KRb3Sr4As4 (I4mm)

This crystal was derived from RbSrBi (P4/nmm; itself a constructed crystal) by replacing 25% of the Rb by K in an ordered pattern, then replacing Bi by As.

Method
Structure relaxed by HSE06 in a DFT program. Relaxed separately: r2SCAN, r2SCAN+SOC and Hartree-Fock+SOC.

Computing times, on virtual CPUs of a shared AMD EPYC server
Method | k-points | One run
HSE06 | 3×3×3 | 74 s on 2 CPUs
r2SCAN | 3×3×3 | 58 s on 1 CPU
r2SCAN+SOC | 3×3×3 | 75 s on 2 CPUs
Hartree-Fock+SOC | 2×2×2 | 3.1 min on 8 CPUs
One run is the wall time to compute the 12-atom cell from scratch, at fixed geometry with those k-points, plus any analysis of its bands, orbitals and charges, which differs between methods. Semilocal runs correct the energies, forces and stresses of Hartree-Fock+SOC for a coarse k-mesh, and a single run's time leaves them out.

Hartree-Fock is exact exchange with no correlation, and so no screening. Hartree-Fock typically makes a semiconductor's gap 5.9 eV too wide.

Structure
data_KRb3Sr4As4
_symmetry_space_group_name_H-M 'I4mm'
_symmetry_Int_Tables_number 107
_cell_length_a 7.718
_cell_length_b 7.718
_cell_length_c 15.91
_cell_angle_alpha 90
_cell_angle_beta 90
_cell_angle_gamma 90
loop_
_atom_site_label
_atom_site_fract_x
_atom_site_fract_y
_atom_site_fract_z
K1 0 0 0.9436
Rb1 0 0 0.4416
Rb2 0 0.5 0.0586
Sr1 0.25 0.25 0.2499
As1 0 0 0.1527
As2 0 0 0.6556
As3 0 0.5 0.3448

Properties
Property | Method and value
Band gap (eV) | HSE06 gives 1.41, r2SCAN gives 1.27, r2SCAN+SOC gives 1.27, Hartree-Fock+SOC gives 5.97
Formation energy (eV/atom) | HSE06 gives −0.877, r2SCAN gives −0.976, r2SCAN+SOC gives −0.977
Volume per atom (Å³) | HSE06 gives 39.49, r2SCAN gives 39.28, r2SCAN+SOC gives 39.28, Hartree-Fock+SOC gives 43.81
Harmonic-mean electron mass (m_e) | r2SCAN gives 0.250, r2SCAN+SOC gives 0.250
Harmonic-mean hole mass (m_e) | r2SCAN gives 0.89, r2SCAN+SOC gives 0.91

In HSE06 the gap is indirect.

Stability
At 0 K, HSE06 finds no imaginary vibration at the zone centre, though PBEsol in a DFT program finds a vibration that is very soft or unstable.